Relaxed structures: P63mc AlN(10-10) on C2/c BiVO4(11-1)

4 cells of AlN(10-10) on 2 of BiVO4(11-1), with [0001] along [101]; the film is strained by +2.9% and +1.9% in the plane and −1.2% along its normal. The learned potential PET-MAD placed the film on the substrate, for up to three pairs of terminations. DFT then relaxed up to 6 Å on each side of the interface, with the rest of the substrate held and the rest of the film rigid, and the same atoms of each slab alone.

The interface (56 Al, 16 Bi, 56 N, 64 O and 16 V atoms), relaxed in r2SCAN+rVV10:
208
Lattice="5.1177 0 0 -0.0016 12.6431 0 0 0 50.4" pbc="T T F"
O 0.85 4.453 6.877
O 3.408 10.774 6.877
Bi 5.084 0.012 7.098
Bi 2.524 6.333 7.098
O 4.489 2.168 7.28
O 1.929 8.49 7.28
O 1.833 1.114 7.735
O 4.391 7.436 7.735
V 5.01 3.641 7.946
V 2.45 9.962 7.946
O 3.582 4.681 8.233
O 1.023 11.002 8.233
O 1.437 6.241 8.948
O 3.995 12.562 8.948
V 2.586 0.969 9.234
V 0.026 7.29 9.234
O 0.704 3.413 9.49
O 3.262 9.735 9.49
O 3.255 2.368 10.004
O 0.695 8.69 10.004
O 1.401 0.374 10.266
Bi 2.519 4.568 10.337
O 3.959 6.695 10.266
Bi 5.077 10.89 10.337
Bi 5.099 2.014 11.569
Bi 2.539 8.335 11.569
O 1.248 6.221 11.707
O 3.806 12.543 11.707
O 4.398 4.277 11.92
O 1.838 10.598 11.92
O 1.839 3.327 12.34
O 4.397 9.649 12.34
V 0.003 5.631 12.718
V 2.561 11.953 12.718
O 1.292 0.441 12.997
O 3.85 6.762 12.997
O 3.833 1.874 13.599
O 1.273 8.196 13.599
V 2.562 3.005 13.879
V 0.002 9.327 13.879
O 0.726 5.309 14.257
O 3.284 11.631 14.257
O 3.285 4.359 14.677
O 0.725 10.681 14.677
O 1.291 2.45 14.903
O 3.849 8.772 14.903
Bi 0.003 0.347 15.053
Bi 2.561 6.668 15.053
Bi 0.002 4.034 16.218
Bi 2.56 10.355 16.218
O 3.832 1.93 16.368
O 1.272 8.252 16.368
O 1.838 0.021 16.594
O 4.396 6.343 16.594
O 1.837 5.393 17.014
O 4.395 11.714 17.014
V 2.561 1.375 17.392
V 0.001 7.697 17.392
O 1.29 2.506 17.672
O 3.848 8.828 17.672
O 3.831 3.94 18.274
O 1.271 10.261 18.274
V 2.56 5.071 18.553
V 0 11.393 18.553
O 3.284 1.054 18.931
O 0.724 7.375 18.931
O 0.689 0.085 19.326
O 3.235 6.391 19.422
Bi 0.095 2.373 19.625
O 1.313 4.432 19.562
Bi 2.635 8.874 19.593
O 3.848 10.836 19.613
Bi 0 5.914 20.932
O 4.463 8.491 20.936
O 3.992 4.04 21.046
O 1.278 10.526 21.089
O 1.772 2.092 21.227
Bi 2.586 12.349 21.38
V 5.07 9.749 21.904
V 2.558 3.477 21.967
O 1.525 4.802 22.329
O 3.778 10.734 22.481
O 4.376 0.711 22.593
O 4.247 6.711 22.918
O 0.656 8.99 23.227
O 3.117 3.034 23.428
O 1.637 12.385 23.538
V 0.059 0.369 24.004
V 0.006 7.324 24.225
O 1.651 6.993 24.348
Bi 2.558 5.051 24.801
Bi 2.55 10.472 24.936
O 0.051 1.72 25.015
O 4.53 11.71 25.132
O 4.617 5.776 25.268
O 4.438 8.53 25.312
Al 0.182 2.254 26.792
N 1.952 11.703 26.796
N 1.999 2.343 26.94
N 1.97 5.476 26.925
N 1.922 8.742 26.918
Al 0.043 11.78 26.878
Al 0.069 5.513 26.96
Al 0.057 8.657 26.96
Al 2.627 0.756 27.601
N 4.557 3.871 27.629
N 4.554 0.713 27.665
Al 2.623 3.843 27.745
Al 2.603 7.13 27.672
N 4.491 10.24 27.737
N 4.529 7.08 27.773
Al 2.569 10.213 27.839
Al 0.061 0.735 29.47
N 1.993 0.709 29.462
Al 0.065 3.877 29.474
N 1.992 3.905 29.534
Al 0.053 7.063 29.538
N 1.981 7.07 29.5
Al 0.035 10.234 29.539
N 1.958 10.233 29.584
N 4.547 2.308 30.348
Al 2.605 2.3 30.354
Al 2.61 5.483 30.37
N 4.547 5.464 30.357
Al 2.601 8.632 30.391
N 4.531 8.647 30.379
Al 2.607 11.823 30.387
N 4.535 11.814 30.37
Al 0.049 2.317 32.157
N 1.982 2.317 32.165
Al 0.049 5.478 32.157
N 1.981 5.478 32.165
Al 0.048 8.639 32.157
N 1.981 8.639 32.165
Al 0.048 11.799 32.157
N 1.981 11.799 32.165
Al 2.609 0.737 33.031
N 4.541 0.737 33.023
Al 2.608 3.897 33.031
N 4.541 3.898 33.023
Al 2.608 7.058 33.031
N 4.54 7.059 33.023
Al 2.607 10.219 33.031
N 4.54 10.219 33.023
Al 0.049 0.737 34.811
N 1.982 0.737 34.819
Al 0.049 3.897 34.811
N 1.982 3.897 34.819
Al 0.049 7.058 34.811
N 1.981 7.058 34.819
Al 0.048 10.219 34.811
N 1.981 10.219 34.819
Al 2.608 2.317 35.686
N 4.541 2.317 35.678
Al 2.608 5.478 35.686
N 4.54 5.478 35.678
Al 2.608 8.639 35.686
N 4.54 8.639 35.678
Al 2.607 11.799 35.686
N 4.54 11.8 35.678
Al 0.049 2.317 37.466
N 1.982 2.317 37.474
Al 0.049 5.478 37.466
N 1.981 5.478 37.474
Al 0.048 8.639 37.466
N 1.981 8.639 37.474
Al 0.048 11.799 37.466
N 1.981 11.799 37.474
Al 2.609 0.737 38.34
N 4.541 0.737 38.332
Al 2.608 3.897 38.34
N 4.541 3.898 38.332
Al 2.608 7.058 38.34
N 4.54 7.059 38.332
Al 2.607 10.219 38.34
N 4.54 10.219 38.332
Al 0.032 0.737 40.128
N 1.973 0.736 40.137
Al 0.032 3.897 40.128
N 1.972 3.897 40.137
Al 0.031 7.058 40.128
N 1.972 7.057 40.137
Al 0.031 10.219 40.128
N 1.972 10.218 40.137
Al 2.62 2.316 40.95
Al 2.62 5.477 40.95
Al 2.619 8.638 40.95
Al 2.619 11.799 40.95
N 4.535 2.317 40.97
N 4.535 5.478 40.97
N 4.534 8.639 40.97
N 4.534 11.8 40.97
Al 0.005 2.316 42.845
N 1.946 2.318 42.811
Al 0.005 5.477 42.845
N 1.945 5.478 42.811
Al 0.005 8.638 42.845
N 1.945 8.639 42.811
Al 0.004 11.799 42.845
N 1.944 11.8 42.811
Al 2.729 0.737 43.383
Al 2.729 3.898 43.383
Al 2.729 7.059 43.383
Al 2.728 10.22 43.383
N 4.492 0.735 43.548
N 4.492 3.896 43.548
N 4.491 7.057 43.548
N 4.491 10.217 43.548

The strained slab of P63mc AlN(10-10) alone (56 Al and 56 N atoms), relaxed in r2SCAN+rVV10:
112
Lattice="5.1177 0 0 -0.0016 12.6431 0 0 0 30.24" pbc="T T F"
N 1.915 2.284 6.815
N 1.914 5.445 6.815
N 1.914 8.605 6.815
N 1.914 11.766 6.815
Al 0.153 2.284 6.984
Al 0.153 5.444 6.984
Al 0.152 8.605 6.984
Al 0.152 11.766 6.984
Al 2.545 0.704 7.516
Al 2.545 3.864 7.516
Al 2.545 7.025 7.516
Al 2.544 10.186 7.516
N 4.486 0.703 7.563
N 4.486 3.864 7.563
N 4.486 7.025 7.563
N 4.485 10.186 7.563
Al 0.043 0.704 9.409
N 1.959 0.704 9.395
Al 0.042 3.864 9.409
N 1.958 3.864 9.395
Al 0.042 7.025 9.41
N 1.958 7.025 9.395
Al 0.041 10.186 9.409
N 1.957 10.186 9.395
Al 2.573 2.284 10.232
N 4.516 2.284 10.232
Al 2.573 5.445 10.232
N 4.515 5.445 10.232
Al 2.572 8.605 10.232
N 4.515 8.605 10.232
Al 2.572 11.766 10.232
N 4.514 11.766 10.232
Al 0.031 2.284 12.028
N 1.964 2.284 12.036
Al 0.031 5.445 12.028
N 1.963 5.445 12.036
Al 0.03 8.606 12.028
N 1.963 8.606 12.036
Al 0.03 11.766 12.028
N 1.963 11.766 12.036
Al 2.591 0.704 12.902
N 4.523 0.704 12.894
Al 2.59 3.865 12.902
N 4.523 3.865 12.894
Al 2.59 7.025 12.902
N 4.522 7.026 12.894
Al 2.589 10.186 12.902
N 4.522 10.186 12.894
Al 0.031 0.704 14.682
N 1.964 0.704 14.69
Al 0.031 3.865 14.682
N 1.964 3.864 14.69
Al 0.031 7.025 14.682
N 1.963 7.025 14.69
Al 0.03 10.186 14.682
N 1.963 10.186 14.69
N 4.523 2.284 15.549
N 4.522 5.445 15.549
N 4.522 8.606 15.549
N 4.522 11.767 15.549
Al 2.59 2.284 15.557
Al 2.59 5.445 15.557
Al 2.59 8.606 15.557
Al 2.589 11.766 15.557
Al 0.031 2.284 17.337
N 1.964 2.284 17.345
Al 0.031 5.445 17.337
N 1.963 5.445 17.345
Al 0.03 8.606 17.337
N 1.963 8.606 17.345
Al 0.03 11.766 17.337
N 1.963 11.766 17.345
Al 2.591 0.704 18.211
N 4.523 0.704 18.203
Al 2.59 3.865 18.211
N 4.523 3.865 18.203
Al 2.59 7.025 18.211
N 4.522 7.026 18.203
Al 2.589 10.186 18.211
N 4.522 10.186 18.203
Al 0.014 0.704 19.999
N 1.955 0.703 20.008
Al 0.013 3.864 19.999
N 1.954 3.864 20.008
Al 0.013 7.025 19.999
N 1.954 7.024 20.008
Al 0.013 10.186 19.999
N 1.954 10.185 20.008
Al 2.602 2.283 20.821
N 4.517 2.284 20.841
Al 2.602 5.444 20.821
N 4.517 5.445 20.841
Al 2.601 8.605 20.821
N 4.516 8.606 20.841
Al 2.601 11.766 20.821
N 4.516 11.767 20.841
N 1.927 2.285 22.682
Al 5.105 2.283 22.716
N 1.927 5.446 22.682
Al 5.105 5.444 22.716
N 1.927 8.606 22.682
Al 5.104 8.605 22.716
N 1.926 11.767 22.682
Al 5.104 11.766 22.716
Al 2.711 0.705 23.254
Al 2.711 3.865 23.254
Al 2.711 7.026 23.254
Al 2.71 10.187 23.254
N 4.474 0.702 23.419
N 4.474 3.863 23.419
N 4.473 7.024 23.419
N 4.473 10.184 23.419
